Relaxed structures from a DFT study of an O vacancy holding one H in amorphous In-Ga-Zn oxide (In:Ga:Zn = 10:1:1)

They can include metastable forms and reference structures, such as a clean host or a free molecule. Learned potentials proposed many of the starting structures, and made any amorphous part.

A periodic cell (Ga6HIn60O104Zn6, charge +1), relaxed in r2SCAN:
177
Lattice="13.3122 0 0 0 13.3122 0 0 0 13.3122" pbc="T T T"
In 2.223 2.792 0.408
In 12.086 8.707 0.365
Zn 7.11 5.999 0.47
O 2.903 0.744 0.613
O 10.024 8.146 0.743
In 9.992 3.652 0.784
In 7.518 12.575 0.801
O 6.436 4.118 0.889
O 9.074 5.566 0.864
O 1.177 11.711 0.927
In 8.022 8.853 0.985
O 5.819 9.244 0.987
O 6.237 0.949 1.075
O 10.994 1.716 1.076
O 3.655 4.171 1.074
Zn 12.937 1.974 1.224
In 2.685 6.119 1.187
O 3.312 8.114 1.197
Zn 5.023 11.011 1.169
In 12.369 12.171 1.241
Ga 7.304 2.505 1.351
In 1.947 9.753 1.39
O 11.815 4.63 1.551
O 8.249 10.763 1.571
O 12.475 7.312 1.833
O 11.976 10.251 1.812
In 10.635 6.464 2.01
O 0.143 0.374 2.177
O 7.139 7.272 2.248
O 3.44 11.082 2.19
O 1.253 2.856 2.296
O 8.85 2.9 2.471
In 5.061 7.966 2.502
In 2.215 12.922 2.524
In 5.293 4.335 2.722
O 8.138 13.292 2.752
In 9.962 1.133 2.948
O 1.483 5.877 2.917
O 4.217 6.152 3.018
O 6.362 2.542 3.108
O 5.919 11.737 3.065
O 11.062 12.633 3.05
In 13.14 4.138 3.232
O 1.413 9.102 3.371
In 5.918 0.535 3.504
O 3.819 0.589 3.604
In 0.148 7.504 3.596
In 8.002 11.297 3.56
Ga 7.837 6.472 3.734
O 9.654 6.338 3.799
In 11.331 10.505 3.781
O 11.803 2.408 3.905
In 2.52 2.364 4.139
O 9.405 9.766 4.128
In 12.7 0.383 4.233
O 3.931 3.851 4.217
O 6.902 4.957 4.207
Ga 2.809 5.35 4.193
In 4.304 10.931 4.188
O 4.853 8.937 4.318
O 1.396 0.685 4.493
O 12.471 5.812 4.454
O 2.341 11.555 4.548
In 7.801 2.927 4.667
O 1.301 4.008 4.821
O 12.27 8.879 4.83
O 12.762 11.62 4.926
O 9.352 1.333 4.978
In 0.978 10.089 5.219
O 7.405 7.371 5.302
O 6.569 1.127 5.49
In 10.647 5.602 5.501
O 7.656 11.497 5.555
O 2.663 6.303 5.748
O 9.401 3.943 5.82
In 8.757 8.824 5.848
In 2.812 13.134 5.845
In 11.049 2.426 5.972
In 4.137 7.984 6.027
O 3.227 1.809 6.233
In 0.558 5.387 6.22
O 4.632 11.758 6.171
O 12.261 0.746 6.292
In 6.711 5.641 6.369
In 8.653 13.244 6.389
O 2.562 9.309 6.505
O 6.877 3.535 6.633
O 10.143 7.346 6.642
O 11.935 4.332 6.702
In 5.225 2.246 6.801
O 0.303 7.355 6.825
In 11.939 8.534 6.964
O 10.258 11.855 6.972
In 12.352 12.052 7.034
O 5.016 6.446 7.073
O 0.071 10.148 7.215
In 6.471 10.853 7.21
Zn 2.237 2.845 7.619
Zn 3.393 5.42 7.609
O 5.075 9.26 7.6
O 9.769 1.621 7.659
O 8.121 9.534 7.652
O 2.138 12.398 7.714
In 3.553 10.835 7.827
In 8.642 3.407 7.907
O 1.211 4.443 7.935
O 4.082 3.676 7.994
O 7.985 5.524 8.077
O 7.598 12.518 8.066
In 1.475 8.439 8.18
In 9.538 10.787 8.617
O 5.384 1.415 8.728
In 9.74 6.464 8.661
O 11.148 9.438 8.711
In 12.451 4.503 8.844
O 11.804 6.591 8.843
O 2.805 6.816 8.844
O 12.646 12.817 9.028
O 5.215 11.671 9.12
Ga 6.265 13.224 9.145
In 11.114 1.07 9.204
O 10.24 4.348 9.15
O 2.27 1.874 9.314
O 12.622 2.484 9.407
In 4.515 8.05 9.447
O 2.903 9.633 9.402
In 1.458 13.212 9.493
O 6.402 7.203 9.701
O 7.8 3.189 9.85
In 4.188 2.722 9.986
In 6.856 5.199 9.965
O 10.213 12.447 10.048
O 0.596 8.107 10.148
In 11.785 8.134 10.295
O 9.541 7.683 10.365
O 8.325 10.532 10.379
O 4.97 4.671 10.562
O 0.289 4.813 10.672
In 7.57 8.616 10.658
O 7.16 0.1 10.756
Ga 9.59 3.771 10.829
In 1.787 6.283 10.774
O 10.063 1.916 10.852
In 0.886 2.683 10.858
O 1.003 11.378 10.871
In 12.202 11.715 10.859
Ga 8.572 12.241 10.975
O 5.564 9.309 11.07
In 4.763 11.219 11.181
O 3.231 7.688 11.332
In 1.819 9.448 11.33
O 3.657 13.003 11.31
O 0.826 0.644 11.363
Zn 7.376 2.003 11.367
O 8.402 5.171 11.384
H 11.73 9.954 11.383
O 2.871 3.24 11.734
O 5.464 2.301 11.82
O 10.793 4.355 12.219
O 11.761 7.077 12.192
In 9.633 6.62 12.31
In 1.922 12.573 12.493
In 10.304 0.893 12.607
In 4.846 4.313 12.608
O 7.725 7.714 12.587
O 3.331 10.358 12.559
O 11.838 12.748 12.645
In 4.641 8.303 12.741
O 8.995 12.6 12.711
In 12.764 5.056 12.75
In 4.783 0.645 12.873
O 1.408 5.856 12.895
O 0.222 3.001 12.977
O 5.761 11.996 12.99
O 8.463 2.277 13.094
O 0.711 9.122 13.114
O 5.193 6.337 13.304

A periodic cell (Ga6HIn60O104Zn6, charge +1), relaxed in HSE06:
177
Lattice="13.3122 0 0 0 13.3122 0 0 0 13.3122" pbc="T T T"
In 2.222 2.811 0.405
In 12.087 8.703 0.385
Zn 7.115 5.997 0.472
O 2.891 0.774 0.603
In 9.999 3.646 0.779
O 9.088 5.562 0.839
O 10.022 8.148 0.772
In 7.527 12.579 0.791
O 6.421 4.115 0.888
O 1.192 11.721 0.912
O 3.634 4.206 1.045
In 8.02 8.843 1.007
O 5.807 9.211 1.005
O 6.245 0.946 1.068
O 10.996 1.711 1.069
Zn 12.937 1.977 1.234
In 2.642 6.12 1.186
O 3.301 8.089 1.208
Zn 5.061 10.995 1.212
In 12.383 12.177 1.246
Ga 7.311 2.506 1.342
In 1.965 9.758 1.375
O 11.813 4.629 1.558
O 8.181 10.751 1.592
O 11.947 10.272 1.8
O 12.452 7.317 1.851
In 10.627 6.452 2.001
O 0.164 0.363 2.185
O 3.44 11.082 2.192
O 1.229 2.872 2.289
O 7.142 7.255 2.261
O 8.86 2.893 2.45
In 5.054 7.946 2.508
In 2.221 12.924 2.51
In 5.286 4.325 2.717
O 8.158 13.294 2.717
O 1.482 5.901 2.924
In 9.957 1.142 2.957
O 4.228 6.138 3.013
O 6.372 2.549 3.083
O 5.902 11.771 3.093
O 11.077 12.655 3.052
In 13.13 4.145 3.238
O 1.375 9.128 3.355
In 5.875 0.564 3.492
O 3.783 0.622 3.555
In 0.14 7.514 3.591
In 8.001 11.339 3.566
Ga 7.84 6.432 3.733
O 9.658 6.306 3.788
In 11.339 10.509 3.773
O 11.795 2.4 3.911
In 2.49 2.362 4.147
In 12.7 0.379 4.231
O 3.897 3.841 4.17
O 6.895 4.935 4.226
Ga 2.807 5.354 4.186
O 9.411 9.822 4.17
In 4.296 10.932 4.193
O 4.827 8.936 4.309
O 1.381 0.692 4.53
O 12.476 5.819 4.462
O 2.348 11.57 4.555
In 7.762 2.907 4.696
O 1.29 4.019 4.809
O 12.268 8.878 4.824
O 12.756 11.614 4.92
O 9.316 1.325 4.991
In 0.987 10.105 5.211
O 7.444 7.339 5.301
O 6.472 1.204 5.447
In 10.649 5.577 5.493
O 7.646 11.605 5.535
O 2.663 6.303 5.741
O 9.393 3.93 5.824
In 8.8 8.773 5.83
In 2.8 13.136 5.862
In 11.035 2.42 5.964
In 4.141 8.001 6.035
O 3.225 1.804 6.235
In 0.558 5.387 6.215
O 4.624 11.751 6.171
O 12.218 0.725 6.274
In 6.733 5.636 6.383
In 8.725 13.225 6.434
O 2.564 9.31 6.509
O 10.175 7.319 6.639
O 6.881 3.539 6.675
O 11.93 4.317 6.688
In 5.21 2.26 6.823
O 0.303 7.342 6.861
In 11.962 8.533 6.938
O 5.029 6.449 7.024
O 10.271 11.841 7.019
In 12.349 12.048 7.027
O 0.069 10.158 7.19
In 6.487 10.877 7.163
Zn 2.235 2.841 7.634
Zn 3.413 5.436 7.598
O 5.093 9.282 7.597
O 8.142 9.574 7.574
O 9.781 1.618 7.672
O 2.168 12.399 7.733
In 3.576 10.836 7.844
In 8.65 3.404 7.92
O 1.19 4.436 7.917
O 4.066 3.68 8.002
O 7.555 12.537 8.042
O 8.002 5.53 8.09
In 1.494 8.431 8.178
In 9.563 10.732 8.628
O 5.376 1.423 8.742
In 9.763 6.444 8.673
O 11.152 9.382 8.683
In 12.462 4.484 8.832
O 2.822 6.823 8.847
O 11.808 6.549 8.881
O 12.649 12.813 9.023
O 10.25 4.326 9.143
In 11.126 1.071 9.214
O 5.187 11.68 9.164
Ga 6.242 13.219 9.151
O 2.276 1.865 9.327
O 12.634 2.479 9.407
O 2.901 9.623 9.397
In 4.512 8.063 9.468
In 1.446 13.214 9.484
O 6.394 7.208 9.708
O 7.832 3.196 9.869
In 4.189 2.728 9.994
In 6.888 5.213 9.978
O 10.226 12.431 10.043
O 0.601 8.116 10.144
O 9.536 7.689 10.346
In 11.794 8.118 10.285
O 8.33 10.52 10.356
O 5.026 4.637 10.568
O 7.174 0.093 10.739
O 0.305 4.809 10.664
In 7.562 8.613 10.668
Ga 9.61 3.762 10.829
In 1.766 6.3 10.776
O 10.102 1.906 10.865
In 0.896 2.685 10.855
O 1.012 11.389 10.885
In 12.214 11.728 10.868
Ga 8.581 12.234 10.953
O 5.564 9.302 11.084
In 4.76 11.206 11.218
O 0.812 0.649 11.341
O 3.218 7.677 11.332
In 1.812 9.454 11.334
H 11.738 9.969 11.329
Zn 7.358 1.997 11.363
O 8.448 5.192 11.361
O 3.65 12.972 11.369
O 2.869 3.253 11.725
O 5.444 2.283 11.834
O 10.811 4.334 12.225
O 11.742 7.1 12.192
In 9.634 6.647 12.306
In 1.894 12.615 12.492
In 10.301 0.882 12.615
In 4.85 4.319 12.605
O 7.758 7.744 12.589
O 3.348 10.284 12.563
In 12.761 5.034 12.733
In 4.618 8.299 12.748
O 8.987 12.597 12.694
O 11.836 12.74 12.656
In 4.776 0.637 12.895
O 1.37 5.876 12.896
O 0.239 2.997 12.97
O 5.757 11.993 13.015
O 8.466 2.282 13.084
O 0.699 9.141 13.121
O 5.226 6.341 13.255

A periodic cell (Ga6HIn60O104Zn6, charge -1), relaxed in r2SCAN:
177
Lattice="13.3122 0 0 0 13.3122 0 0 0 13.3122" pbc="T T T"
O 5.092 6.373 0.082
In 2.253 2.747 0.391
In 12.071 8.667 0.377
O 2.971 0.714 0.543
Zn 7.107 6.021 0.508
In 10.005 3.561 0.704
O 10.036 8.055 0.778
In 8.076 8.924 0.841
O 6.436 4.17 0.893
O 9.099 5.477 0.853
O 1.175 11.706 0.935
In 7.435 12.569 0.872
O 6.212 0.983 1.032
O 10.939 1.606 0.957
O 5.826 9.242 0.97
Zn 12.88 1.939 1.147
O 3.641 4.165 1.085
In 2.709 6.13 1.18
O 3.293 8.142 1.236
Zn 4.974 10.974 1.238
Ga 7.29 2.527 1.301
In 12.356 12.141 1.251
In 1.906 9.742 1.43
O 11.835 4.554 1.522
O 8.195 10.767 1.71
O 12.487 7.252 1.827
O 11.985 10.213 1.85
In 10.645 6.373 2.001
O 0.123 0.379 2.143
O 7.182 7.304 2.229
O 3.391 11.073 2.239
O 1.285 2.821 2.284
O 8.854 2.871 2.425
In 5.1 7.957 2.48
In 2.225 12.953 2.487
In 5.294 4.351 2.721
O 8.081 13.308 2.806
In 9.939 1.107 2.911
O 1.494 5.87 2.912
O 4.231 6.166 3.041
O 6.365 2.568 3.084
O 5.878 11.752 3.112
O 11.054 12.621 3.053
In 13.161 4.104 3.201
O 1.387 9.085 3.401
In 5.903 0.565 3.492
O 3.81 0.612 3.582
In 0.125 7.486 3.603
Ga 7.859 6.527 3.734
In 7.955 11.316 3.667
O 9.672 6.339 3.799
In 11.31 10.488 3.81
O 11.799 2.397 3.862
In 2.521 2.361 4.128
In 12.697 0.375 4.21
O 3.934 3.855 4.22
O 6.928 4.992 4.196
Ga 2.813 5.352 4.189
In 4.284 10.917 4.227
O 4.861 8.928 4.301
O 9.395 9.823 4.273
O 12.466 5.78 4.435
O 1.401 0.661 4.46
In 7.803 2.932 4.644
O 2.327 11.534 4.602
O 1.293 3.991 4.814
O 12.256 8.861 4.856
O 12.745 11.612 4.944
O 9.348 1.339 4.966
In 0.96 10.071 5.245
O 7.437 7.401 5.324
O 6.541 1.162 5.47
In 10.646 5.617 5.507
O 2.647 6.297 5.748
O 7.637 11.591 5.651
O 9.403 3.948 5.8
In 11.051 2.431 5.941
In 2.813 13.13 5.854
In 4.162 7.987 6.021
In 8.744 8.864 5.982
O 3.21 1.812 6.225
In 0.549 5.38 6.209
O 4.639 11.761 6.182
O 12.271 0.763 6.252
In 6.739 5.642 6.349
O 2.567 9.28 6.503
In 8.674 13.299 6.463
O 6.881 3.537 6.618
O 11.93 4.338 6.698
O 10.132 7.338 6.673
In 5.224 2.239 6.808
O 0.279 7.348 6.824
O 5.025 6.425 7.026
In 11.919 8.548 7.011
In 12.368 12.07 7.048
O 10.269 11.948 7.074
O 0.076 10.138 7.237
In 6.481 10.936 7.32
Zn 2.232 2.841 7.62
Zn 3.396 5.425 7.575
O 5.098 9.248 7.595
O 9.805 1.639 7.651
O 2.21 12.392 7.73
O 8.136 9.648 7.755
In 3.571 10.805 7.827
In 8.647 3.399 7.891
O 1.198 4.436 7.925
O 4.076 3.689 7.973
O 7.996 5.515 8.065
In 1.478 8.41 8.179
O 7.623 12.636 8.191
O 5.333 1.415 8.721
In 9.752 6.443 8.685
O 11.079 9.466 8.717
In 12.45 4.503 8.846
O 2.815 6.794 8.835
In 9.511 10.993 8.795
O 11.814 6.6 8.859
O 12.831 12.865 8.955
O 10.24 4.337 9.13
O 5.248 11.653 9.103
In 11.157 1.008 9.197
O 2.282 1.893 9.327
Ga 6.258 13.268 9.3
O 12.61 2.489 9.413
In 4.522 8.036 9.449
O 2.902 9.595 9.388
In 1.608 13.196 9.537
O 6.412 7.177 9.649
O 7.755 3.147 9.804
In 6.845 5.165 9.945
In 4.187 2.787 9.981
O 0.607 8.08 10.148
O 10.454 12.454 10.126
In 11.78 8.172 10.307
O 9.561 7.629 10.398
O 4.916 4.777 10.538
O 8.324 10.48 10.461
O 0.288 4.805 10.668
In 7.581 8.54 10.654
O 10.071 1.915 10.809
Ga 9.595 3.733 10.805
In 1.802 6.251 10.767
In 12.32 11.746 10.808
In 0.864 2.654 10.858
O 1.068 11.351 10.875
O 6.567 0.193 11.068
O 5.573 9.273 11.062
In 4.865 11.225 11.193
O 3.607 12.942 11.211
Zn 7.323 1.974 11.346
O 8.415 5.122 11.33
O 3.234 7.664 11.33
In 1.828 9.416 11.336
H 11.862 9.901 11.336
O 0.815 0.603 11.383
O 2.814 3.297 11.706
O 5.406 2.485 11.848
O 10.81 4.36 12.178
O 11.775 7.052 12.194
Ga 9.031 10.801 12.154
In 9.649 6.541 12.316
In 10.206 0.714 12.45
O 3.354 10.335 12.538
In 1.973 12.543 12.509
In 4.808 4.394 12.608
O 7.688 7.557 12.589
In 4.913 0.629 12.659
In 12.78 5.056 12.741
O 8.839 12.553 12.717
O 11.761 12.593 12.662
In 4.603 8.344 12.753
O 1.414 5.874 12.896
O 8.429 2.283 13.037
O 0.233 2.991 12.973
O 0.699 9.121 13.13
O 5.683 11.942 13.086

A periodic cell (Ga6HIn60O104Zn6, charge -1), relaxed in HSE06:
177
Lattice="13.3122 0 0 0 13.3122 0 0 0 13.3122" pbc="T T T"
O 5.061 6.365 0.061
In 2.254 2.751 0.387
In 12.071 8.668 0.381
O 2.965 0.73 0.527
Zn 7.092 6.03 0.522
In 10.018 3.564 0.711
O 9.116 5.475 0.839
O 10.027 8.068 0.758
In 8.068 8.952 0.799
O 6.427 4.173 0.888
O 1.189 11.713 0.912
In 7.452 12.564 0.896
O 6.233 0.976 1.024
O 10.949 1.615 0.966
O 5.811 9.212 0.976
O 3.627 4.171 1.068
Zn 12.889 1.948 1.167
In 2.704 6.129 1.168
O 3.282 8.134 1.249
In 12.371 12.151 1.248
Ga 7.301 2.533 1.292
Zn 5.003 10.962 1.265
In 1.919 9.751 1.42
O 11.84 4.571 1.528
O 11.942 10.241 1.828
O 8.128 10.751 1.768
O 12.447 7.283 1.854
In 10.627 6.385 1.986
O 0.15 0.365 2.148
O 7.17 7.281 2.237
O 3.392 11.08 2.239
O 1.255 2.832 2.273
O 8.866 2.865 2.41
In 5.096 7.945 2.486
In 2.237 12.962 2.455
In 5.284 4.341 2.713
O 8.094 0.005 2.801
In 9.936 1.12 2.931
O 1.496 5.896 2.903
O 4.239 6.154 3.029
O 6.377 2.581 3.052
O 5.861 11.791 3.139
O 11.071 12.649 3.051
In 13.153 4.122 3.201
O 1.349 9.115 3.383
In 5.863 0.597 3.47
O 3.776 0.653 3.521
In 0.124 7.496 3.595
Ga 7.856 6.492 3.728
In 7.952 11.358 3.697
O 9.671 6.314 3.787
In 11.321 10.496 3.801
O 11.793 2.394 3.868
In 2.493 2.361 4.131
In 12.704 0.376 4.203
O 3.899 3.85 4.177
O 6.922 4.971 4.219
Ga 2.807 5.36 4.175
In 4.283 10.924 4.232
O 4.835 8.931 4.294
O 9.413 9.889 4.33
O 12.475 5.795 4.445
O 1.394 0.665 4.489
O 2.343 11.543 4.618
In 7.762 2.914 4.674
O 1.28 4.007 4.795
O 12.26 8.865 4.85
O 12.747 11.611 4.931
O 9.314 1.339 4.99
In 0.97 10.087 5.236
O 7.473 7.371 5.322
O 6.434 1.248 5.416
In 10.646 5.598 5.495
O 2.641 6.298 5.737
O 7.617 11.696 5.65
O 9.397 3.94 5.804
In 11.041 2.43 5.933
In 2.804 13.134 5.869
In 4.167 8.005 6.028
In 8.78 8.817 5.966
O 12.235 0.749 6.229
O 3.207 1.807 6.225
In 0.548 5.383 6.202
O 4.634 11.752 6.188
In 6.762 5.635 6.362
O 2.566 9.277 6.508
In 8.752 13.279 6.511
O 6.888 3.539 6.663
O 11.925 4.327 6.683
O 10.166 7.316 6.673
In 5.207 2.256 6.828
O 0.275 7.336 6.867
O 5.036 6.423 6.968
In 11.941 8.554 6.985
In 12.375 12.075 7.034
O 10.294 11.919 7.095
O 0.074 10.151 7.209
In 6.497 10.966 7.309
Zn 2.231 2.84 7.631
Zn 3.413 5.442 7.563
O 5.106 9.258 7.6
O 9.827 1.635 7.665
O 8.158 9.686 7.68
O 2.238 12.395 7.746
In 3.588 10.804 7.836
In 8.659 3.393 7.901
O 1.176 4.427 7.903
O 4.06 3.695 7.981
O 8.015 5.519 8.077
In 1.493 8.403 8.18
O 7.597 12.667 8.178
O 5.324 1.426 8.733
In 9.777 6.415 8.696
O 11.099 9.41 8.706
In 12.463 4.48 8.836
O 2.829 6.801 8.84
In 9.56 10.931 8.792
O 11.818 6.551 8.903
O 12.832 12.862 8.941
O 10.253 4.307 9.123
O 5.251 11.647 9.12
In 11.168 1.003 9.214
O 2.287 1.888 9.334
Ga 6.243 13.27 9.304
O 12.622 2.481 9.424
O 2.897 9.594 9.382
In 4.516 8.051 9.465
In 1.577 13.207 9.516
O 6.395 7.168 9.656
O 7.786 3.145 9.815
In 4.188 2.788 9.99
In 6.877 5.165 9.955
O 0.608 8.093 10.146
O 10.477 12.426 10.093
In 11.785 8.142 10.307
O 9.556 7.618 10.389
O 8.336 10.434 10.412
O 4.972 4.737 10.548
O 0.308 4.802 10.661
In 7.571 8.505 10.672
O 10.105 1.895 10.829
Ga 9.62 3.715 10.805
In 1.78 6.274 10.775
In 12.314 11.749 10.825
In 0.879 2.658 10.859
O 1.052 11.355 10.886
O 6.57 0.189 11.066
O 5.572 9.261 11.076
In 4.868 11.209 11.213
Zn 7.311 1.976 11.35
O 8.459 5.124 11.304
O 3.217 7.668 11.326
In 1.819 9.427 11.338
H 11.815 9.898 11.349
O 3.628 12.915 11.254
O 0.831 0.609 11.362
O 2.818 3.303 11.701
O 5.389 2.465 11.865
Ga 8.869 10.798 12.145
O 10.827 4.337 12.188
O 11.768 7.051 12.199
In 9.649 6.542 12.314
In 10.209 0.72 12.48
O 3.361 10.297 12.531
In 1.966 12.568 12.495
In 4.809 4.382 12.607
O 7.688 7.526 12.59
In 4.929 0.61 12.667
In 12.783 5.037 12.727
O 8.859 12.545 12.741
O 11.781 12.621 12.667
In 4.577 8.337 12.759
O 1.395 5.885 12.897
O 8.441 2.294 13.032
O 0.25 2.986 12.966
O 0.692 9.131 13.138
O 5.703 11.929 13.101

A periodic cell (Ga6In60O105Zn6), relaxed in r2SCAN:
177
Lattice="13.3122 0 0 0 13.3122 0 0 0 13.3122" pbc="T T T"
O 5.149 6.372 0.01
In 11.986 8.85 0.247
In 2.248 2.751 0.363
Zn 7.094 5.994 0.45
O 2.999 0.727 0.516
O 9.957 8.176 0.728
In 7.508 12.527 0.702
In 9.998 3.661 0.77
O 6.426 4.139 0.865
O 9.076 5.566 0.853
O 1.171 11.736 0.903
O 6.276 0.938 0.967
O 10.954 1.723 1.034
O 3.623 4.191 1.04
In 7.962 8.828 0.987
O 5.78 9.239 0.99
Zn 12.908 1.962 1.146
In 2.647 6.133 1.158
O 3.265 8.134 1.184
Zn 4.981 11.009 1.215
In 12.353 12.208 1.238
Ga 7.285 2.508 1.291
In 1.874 9.752 1.408
O 11.821 4.674 1.512
O 8.182 10.735 1.59
O 12.432 7.435 1.766
O 11.965 10.299 1.827
In 10.632 6.519 1.963
O 0.142 0.405 2.159
O 7.097 7.257 2.249
O 3.387 11.067 2.208
O 1.267 2.857 2.254
O 8.819 2.903 2.43
In 5.017 7.956 2.483
In 2.218 12.944 2.48
In 5.266 4.338 2.68
O 8.106 13.282 2.698
In 9.924 1.135 2.911
O 1.442 5.896 2.885
O 6.333 2.539 3.05
O 4.179 6.149 2.992
O 5.88 11.73 3.092
O 11.055 12.669 3.06
In 13.138 4.147 3.178
O 1.387 9.107 3.388
In 5.906 0.535 3.453
In 0.086 7.535 3.546
O 3.805 0.601 3.566
In 7.968 11.328 3.575
Ga 7.823 6.485 3.734
O 9.641 6.36 3.754
In 11.308 10.529 3.792
O 11.796 2.444 3.868
In 2.502 2.373 4.107
In 12.69 0.411 4.216
O 3.908 3.862 4.182
O 6.878 4.967 4.193
Ga 2.778 5.358 4.159
O 9.375 9.823 4.193
In 4.264 10.913 4.199
O 4.828 8.923 4.302
O 12.447 5.831 4.408
O 1.391 0.69 4.473
In 7.771 2.94 4.63
O 2.312 11.551 4.569
O 1.278 4.022 4.788
O 12.241 8.902 4.843
O 12.737 11.646 4.949
O 9.329 1.363 4.951
In 0.939 10.091 5.235
O 7.406 7.38 5.311
O 6.547 1.15 5.447
In 10.626 5.643 5.464
O 7.653 11.585 5.588
O 2.64 6.312 5.716
O 9.388 3.974 5.781
In 2.817 13.144 5.822
In 11.04 2.47 5.927
In 8.713 8.866 5.909
In 4.112 7.989 6.02
O 3.22 1.821 6.207
In 0.535 5.422 6.177
O 4.63 11.77 6.154
O 12.253 0.798 6.262
In 8.65 0 6.424
In 6.683 5.644 6.36
O 2.539 9.312 6.499
O 6.872 3.538 6.612
O 10.11 7.37 6.627
O 11.914 4.387 6.685
In 5.226 2.231 6.799
O 0.283 7.385 6.805
In 11.906 8.549 7.008
In 12.365 12.1 7.05
O 4.986 6.447 7.063
O 10.264 11.994 7.067
O 0.049 10.166 7.24
In 6.454 10.952 7.245
O 9.79 1.663 7.641
Zn 2.228 2.868 7.579
Zn 3.345 5.433 7.589
O 5.08 9.265 7.566
O 8.094 9.637 7.701
O 2.193 12.401 7.698
In 3.563 10.816 7.808
In 8.645 3.436 7.875
O 4.079 3.697 7.949
O 1.208 4.473 7.887
O 7.978 5.536 8.053
In 1.436 8.467 8.187
O 7.644 12.598 8.172
In 9.742 6.476 8.641
O 5.372 1.415 8.718
O 11.043 9.478 8.696
In 9.471 10.947 8.69
In 12.444 4.571 8.826
O 11.795 6.673 8.835
O 2.763 6.829 8.831
O 12.781 12.945 8.966
O 10.231 4.38 9.138
O 5.263 11.666 9.078
In 11.165 1.088 9.162
O 2.278 1.93 9.293
Ga 6.294 13.262 9.297
O 12.612 2.554 9.396
In 4.504 8.038 9.417
O 2.909 9.614 9.382
In 1.663 13.234 9.499
O 6.4 7.204 9.642
O 7.781 3.191 9.806
In 4.189 2.799 9.948
In 6.843 5.2 9.944
O 0.537 8.161 10.153
O 10.454 12.318 10.193
In 11.694 8.26 10.334
O 9.507 7.629 10.363
O 4.912 4.783 10.505
O 0.266 4.84 10.647
In 7.563 8.575 10.644
O 8.476 10.428 10.564
O 10.059 1.909 10.776
In 0.858 2.679 10.839
Ga 9.575 3.762 10.804
In 1.749 6.309 10.752
O 1.123 11.365 10.83
In 12.472 11.961 10.898
O 5.569 9.291 11.044
O 6.67 0.189 11.061
In 4.845 11.227 11.153
O 3.641 12.984 11.163
O 0.835 0.588 11.334
Zn 7.325 2.007 11.311
O 3.223 7.685 11.317
In 1.831 9.429 11.337
O 8.366 5.138 11.386
Ga 9.766 11.208 11.595
O 2.814 3.288 11.681
O 11.329 10.108 11.743
O 5.417 2.488 11.809
O 10.777 4.339 12.192
O 11.721 7.074 12.178
In 9.614 6.598 12.295
In 10.2 0.892 12.543
O 3.349 10.394 12.516
In 2.038 12.541 12.493
In 4.938 0.638 12.633
In 4.792 4.397 12.568
O 7.679 7.671 12.584
In 12.741 5.09 12.714
In 4.611 8.338 12.732
O 11.864 12.886 12.674
O 9.153 12.424 12.81
O 0.224 3.008 12.944
O 1.379 5.892 12.864
O 8.463 2.271 13.031
O 5.702 11.93 13.034
O 0.696 9.144 13.102
